Relaxed surfaces of Ba3Ru4O12 (Im-3m)

Miller indices refer to the conventional cell with roughly a = 7.9 Å. A slab's termination, or an adsorbate's site, needn't be the most stable one. Unless it was free, the lattice is the bulk crystal's, which may come from another functional.

A (100) slab (18 Ba, 72 O and 24 Ru atoms, net moment 2.1 μB), relaxed in r2SCAN with the first 38 atoms held:
114
Lattice="11.1594 0 0 0 11.1598 0 0 0 25.7672" pbc="T T F"
Ru 2.784 0 11.889
Ru 8.364 0 11.897
O 1.414 1.414 11.903
O 4.164 1.416 11.891
O 6.994 1.414 11.883
O 9.744 1.416 11.895
Ru 0.007 2.79 11.893
Ru 5.586 2.79 11.893
O 1.414 4.166 11.883
O 4.164 4.164 11.895
O 6.994 4.166 11.903
O 9.744 4.164 11.891
Ru 2.784 5.58 11.897
Ru 8.364 5.58 11.889
O 1.414 6.994 11.883
O 4.164 6.996 11.895
O 6.994 6.994 11.903
O 9.744 6.996 11.891
Ru 0.007 8.37 11.893
Ru 5.586 8.37 11.893
O 1.414 9.746 11.903
O 4.164 9.743 11.891
O 6.994 9.746 11.883
O 9.744 9.743 11.895
Ba 0.005 0 13.884
O 2.699 0 13.884
O 8.46 0 13.884
O 0.002 2.7 13.884
Ba 2.788 2.786 13.884
Ba 8.368 2.793 13.884
O 5.582 2.88 13.884
O 2.88 5.58 13.884
Ba 5.585 5.58 13.884
O 8.278 5.58 13.884
O 5.582 8.28 13.884
Ba 2.788 8.373 13.884
Ba 8.368 8.366 13.884
O 0.002 8.459 13.884
O 4.759 9.272 7.526
O 3.709 0.85 7.567
O 0.961 1.356 7.588
O 6.923 4.619 7.59
O 4.246 6.51 7.649
O 10.209 9.811 7.582
O 9.52 1.603 7.714
O 6.481 1.853 7.651
O 3.975 3.9 7.719
O 1.503 6.894 7.705
O 7.217 7.259 7.723
O 1.661 9.558 7.749
O 7.449 10.268 7.662
O 1.314 4.118 7.755
O 9.697 4.282 7.789
O 9.891 7.053 7.752
Ru 11 2.874 7.947
Ru 2.689 5.415 7.931
Ru 0.163 8.274 7.925
Ru 2.215 0.124 8.034
Ru 5.703 3.363 8.025
Ru 8.429 5.734 7.957
Ru 5.483 7.786 8.014
Ru 8.963 11.034 8.025
Ba 5.589 0.002 9.537
O 8.306 0.172 9.849
O 5.43 2.735 9.848
O 2.733 5.524 9.843
O 0.032 8.272 9.847
O 5.723 8.447 9.82
O 2.86 11.015 9.838
Ba 2.761 2.765 9.912
Ba 8.338 2.821 9.899
O 11.1 2.856 9.865
O 8.478 5.646 9.869
Ba 2.821 8.327 9.906
Ba 8.417 8.417 9.902
Ba 0.009 5.58 9.961
Ru 2.787 -0.001 15.921
O 1.429 1.434 15.921
O 4.158 1.422 15.893
O 7.007 1.43 15.91
O 9.728 1.435 15.899
Ru 0.008 2.781 15.947
Ru 5.584 2.792 15.927
O 4.147 4.145 15.893
O 1.424 4.151 15.922
O 7.017 4.152 15.925
O 9.737 4.156 15.912
Ru 2.795 5.582 15.935
O 1.427 7.004 15.917
O 4.148 7.014 15.905
O 7.018 7.011 15.922
O 9.738 7.001 15.907
Ru 0.007 8.378 15.941
Ru 5.581 8.367 15.92
O 1.43 9.723 15.918
O 4.159 9.738 15.887
O 7.008 9.737 15.904
O 9.727 9.722 15.91
Ru 8.37 11.156 15.924
Ru 8.358 5.581 15.954
Ba 0.018 5.581 17.735
Ba 5.588 11.158 17.728
O 8.264 0.006 17.817
O 5.564 2.678 17.815
O 11.144 2.898 17.826
O 2.695 5.575 17.822
O 8.498 5.582 17.826
O 11.15 8.252 17.823
O 5.573 8.494 17.813
O 2.923 11.156 17.811
Ba 2.801 2.785 17.869
Ba 8.364 2.773 17.871
Ba 2.803 8.374 17.87
Ba 8.362 8.386 17.872

A (411) slab (18 Ba, 72 O and 24 Ru atoms, net moment 1.6 μB), relaxed in r2SCAN with the first 42 atoms held:
114
Lattice="11.1598 0 0 5.5799 11.8488 0 0 0 27.0725" pbc="T T F"
O 4.166 8.499 11.651
O 6.994 8.499 11.651
O 9.746 8.492 11.67
O 12.574 8.492 11.67
O 5.58 3.781 12.092
Ba 2.793 3.865 12.122
Ba 8.366 3.865 12.122
Ru 5.58 9.784 12.124
Ru 11.16 9.786 12.118
O 11.16 3.951 12.153
O 6.996 11.084 12.587
O 9.743 11.085 12.583
O 12.576 11.085 12.583
O 15.323 11.084 12.587
Ru 2.79 0.576 13.063
Ru 8.37 0.576 13.063
O 8.459 6.496 13.062
Ba 11.16 6.499 13.063
O 13.86 6.496 13.062
O 1.414 1.898 13.546
O 4.166 1.905 13.527
O 6.994 1.905 13.527
O 9.746 1.898 13.546
Ru 5.58 3.19 14
Ru 11.16 3.193 13.993
O 11.16 9.036 13.968
Ba 8.373 9.12 13.998
Ba 13.946 9.12 13.998
O 5.58 9.206 14.029
O 4.164 4.49 14.462
O 6.996 4.49 14.462
O 9.743 4.492 14.459
O 12.576 4.492 14.459
Ru 2.79 5.831 14.939
Ru 8.37 5.831 14.939
Ba 5.58 11.754 14.938
O 8.28 11.751 14.937
O 14.039 11.751 14.937
O 4.166 7.153 15.421
O 6.994 7.153 15.421
O 9.746 7.16 15.402
O 12.574 7.16 15.402
O 11.096 10.499 6.968
O 5.478 10.154 7.559
O 11.154 5.2 8.434
O 5.568 5.346 8.442
Ba 2.672 5.376 8.378
Ba 8.482 5.387 8.376
Ru 11.147 11.433 8.366
O 1.568 0.609 8.587
O 7.089 0.614 8.625
O 9.652 0.715 8.595
Ru 5.569 11.55 8.605
O 4.144 0.725 8.656
Ba 5.578 7.848 9.311
Ru 2.754 1.889 9.414
Ru 8.38 1.896 9.407
O 8.272 7.789 9.371
O 14.046 7.784 9.372
O 12.553 3.241 9.638
O 6.961 3.275 9.647
O 4.094 3.349 9.683
O 9.665 3.322 9.674
Ru 5.572 4.546 10.147
Ru 11.154 4.485 10.132
O 11.168 10.608 10.127
O 5.624 10.418 10.174
Ba 8.425 10.359 10.187
Ba 13.906 10.361 10.181
O 7.025 5.821 10.67
O 9.719 5.814 10.708
O 12.63 5.781 10.695
O 4.171 5.857 10.701
O 2.892 1.09 11.125
O 8.271 1.091 11.116
Ru 8.363 7.164 11.165
Ru 13.959 7.162 11.166
Ba 5.579 1.285 11.274
Ba 2.816 2.419 15.833
Ba 8.343 2.418 15.833
O 11.156 2.498 15.95
O 5.58 2.629 15.863
Ru 5.579 8.407 15.932
Ru 11.16 8.43 15.956
O 7.023 9.718 16.326
O 15.294 9.715 16.329
O 9.767 9.742 16.358
O 12.551 9.744 16.356
Ba 5.58 5.167 16.773
O 2.953 5.139 16.9
O 8.208 5.137 16.9
Ru 8.343 11.049 16.968
Ru 13.976 11.049 16.966
O 1.396 0.47 17.324
O 9.765 0.468 17.325
O 4.183 0.532 17.46
O 6.976 0.534 17.461
Ru 5.579 1.817 17.737
Ru 11.159 1.796 17.726
O 5.582 7.717 17.658
O 11.161 7.941 17.756
Ba 8.361 7.729 17.874
Ba 13.96 7.731 17.875
O 4.232 3.183 18.362
O 6.924 3.186 18.362
O 9.829 2.922 18.504
O 12.487 2.925 18.503
Ru 2.649 4.163 18.565
Ru 8.508 4.162 18.566
O 8.483 10.29 18.617
O 13.833 10.29 18.616
Ba 11.16 10.433 18.673
O 8.626 5.574 19.567
O 13.691 5.576 19.565

A (211) slab (12 Ba, 48 O and 16 Ru atoms, net moment 0.6 μB), relaxed in r2SCAN with the first 23 atoms held:
76
Lattice="6.8555 0 0 0 11.1594 0 0 0 28.7755" pbc="T T F"
O 0.086 1.414 12.785
O 0.091 4.164 12.796
O 0.098 6.994 12.801
O 0.089 9.744 12.793
Ru 5.828 0.007 13.592
O 2.4 2.88 13.592
Ba 2.4 5.585 13.592
Ru 5.828 5.586 13.592
O 2.4 8.278 13.592
O 4.714 1.414 14.4
O 4.708 4.164 14.389
O 4.702 6.994 14.383
O 4.711 9.744 14.392
Ba 0.126 2.788 15.215
Ru 3.555 2.784 15.21
O 0.202 5.582 15.161
Ba 0.132 8.368 15.211
Ru 3.559 8.364 15.216
O 0.056 0.002 15.265
O 2.412 1.414 16.043
O 2.403 4.164 16.035
O 2.4 6.994 16.027
O 2.405 9.744 16.038
O 6.64 3.014 7.403
O 6.752 8.023 7.498
Ba 2.311 2.779 8.596
Ba 2.344 8.302 8.657
O 2.308 5.51 8.829
O 2.386 11.104 8.811
Ru 5.769 2.912 8.874
Ru 5.781 8.104 8.918
O 4.543 6.815 9.217
O 4.795 1.318 9.306
O 4.711 9.571 9.447
O 4.425 4.041 9.454
Ru 3.494 0.001 10.306
O 0.169 2.65 10.274
Ru 3.399 5.538 10.289
O 0.169 8.536 10.285
Ba 0.136 0.002 10.399
O 2.497 1.558 10.966
O 2.49 7.086 11.076
O 2.4 9.73 11.132
O 2.376 4.184 11.227
O 4.775 0.012 11.895
Ru 1.256 2.796 12.012
Ba 4.646 2.783 12.027
O 4.668 5.59 11.986
Ru 1.27 8.369 12.003
Ba 4.648 8.385 12.042
Ru 1.276 0.008 16.785
Ba 4.713 0.002 16.764
Ru 1.241 5.586 16.786
O 4.658 8.419 16.809
O 4.655 2.722 16.871
O 0.156 1.394 17.603
O 0.179 4.195 17.594
O 0.101 6.944 17.632
O 0.15 9.732 17.593
Ba 2.439 2.73 18.457
Ru 5.965 2.801 18.51
Ru 5.93 8.358 18.498
Ba 2.41 8.456 18.467
O 2.519 0.056 18.57
O 2.24 5.733 18.559
O 4.643 9.7 19.16
O 4.765 1.493 19.412
O 4.918 4.189 19.515
O 4.713 7.037 19.501
Ru 3.688 5.514 19.738
O 0.263 2.936 19.91
O 0.178 8.268 19.942
Ru 3.863 0.018 20.011
Ba 0.199 5.616 20.261
O 2.763 5.3 21.19
O 3.383 10.998 21.595

A (310) slab (18 Ba, 72 O and 24 Ru atoms, net moment 0.8 μB), relaxed in r2SCAN with the first 53 atoms held:
114
Lattice="7.9656 0 0 -3.9828 12.4767 0 0 0 30.7723" pbc="T T F"
O 3.983 2.414 12.2
Ru 1.988 2.49 12.238
Ru 5.978 2.49 12.238
Ba 0 8.73 12.243
Ba 3.983 8.734 12.237
O 0 2.576 12.281
O 2.002 0.633 12.891
O 5.964 0.633 12.891
O -1.981 6.888 12.857
O 1.981 6.888 12.857
O 0 11.271 13.41
Ba 0 4.995 13.491
Ru -1.991 11.235 13.492
Ru 1.991 11.235 13.492
O 3.983 11.191 13.57
O 1.989 3.091 14.122
O 5.976 3.091 14.122
O -1.993 9.348 14.084
O 1.993 9.348 14.084
Ba 0 1.244 14.739
Ba 3.983 1.248 14.733
O 0 7.404 14.696
Ru -1.995 7.481 14.734
Ru 1.995 7.481 14.734
O 3.983 7.566 14.777
O 1.981 5.623 15.386
O 5.984 5.623 15.386
O -2.002 11.879 15.352
O 2.002 11.879 15.352
O 0 3.785 15.905
Ru 1.991 3.749 15.987
Ru 5.974 3.749 15.987
Ba 3.983 9.986 15.987
O 3.983 3.705 16.065
O 1.993 1.862 16.58
O 5.972 1.862 16.58
O -1.993 8.081 16.618
O 1.993 8.081 16.618
Ba 0 6.238 17.228
Ba 3.983 6.235 17.234
O 3.983 12.395 17.191
Ru -1.988 12.471 17.229
Ru 1.988 12.471 17.229
O 3.983 0.08 17.272
O 2.002 4.393 17.847
O 5.964 4.393 17.847
O -2.002 10.614 17.882
O 2.002 10.614 17.882
O 3.983 8.776 18.4
Ba 3.983 2.5 18.482
Ru -1.991 8.739 18.483
Ru 1.991 8.739 18.483
O 0 8.695 18.561
O 6.019 2.732 7.934
O 0.206 1.18 8.059
O 3.41 1.446 8.209
Ba 3.96 7.312 8.484
Ru 6.386 1.147 8.662
O -2.011 11.493 8.702
Ru 1.872 0.808 8.759
O 2.196 11.76 9.098
O 2.082 5.573 9.18
O 5.886 5.62 9.201
O 4.026 9.678 9.445
Ba -0.014 3.938 9.524
Ba 4.015 3.683 9.691
Ru -1.95 9.858 9.69
O 0.034 9.999 9.692
Ru 2.037 9.98 9.664
O 1.82 1.988 10.266
O -1.959 8.053 10.313
O 2.001 8.082 10.251
O 5.792 1.782 10.373
O 3.981 6.339 10.89
O 0.008 6.159 11.032
Ru 2.003 6.223 10.953
Ru 5.974 6.213 10.967
Ba 0.052 12.384 11.011
O 2.001 4.328 11.546
O 5.983 4.293 11.504
O -2.001 10.626 11.666
O 2.005 10.587 11.708
O 2.015 0.527 19.115
O 5.943 0.57 19.074
O -1.966 6.854 19.071
O 1.973 6.887 19.114
Ba 0.029 11.278 19.672
Ba 3.956 11.391 19.651
O 3.979 4.915 19.75
Ru 1.982 5.001 19.763
Ru 5.991 5.014 19.768
O -0.003 5.072 19.76
O 1.987 3.134 20.312
O 5.92 3.139 20.402
O -2.091 9.162 20.431
O 1.854 9.385 20.395
O 3.971 1.335 20.915
O -0.032 1.278 21.033
Ru 5.985 1.321 21.129
Ru 2.004 1.356 21.112
Ba 0.026 7.463 21.109
O 1.914 5.509 21.554
O 6.054 5.55 21.553
O 1.917 11.851 21.601
Ru -2.054 10.29 21.929
O -1.983 12.097 21.935
Ba -0.015 3.681 22.207
Ba 3.994 3.885 22.244
O -0.293 9.915 22.221
Ru 2.176 10.051 22.159
O 4.058 10.178 22.24
O 5.926 2.007 22.797
O 2.029 2.146 22.752
O 1.874 8.954 23.415
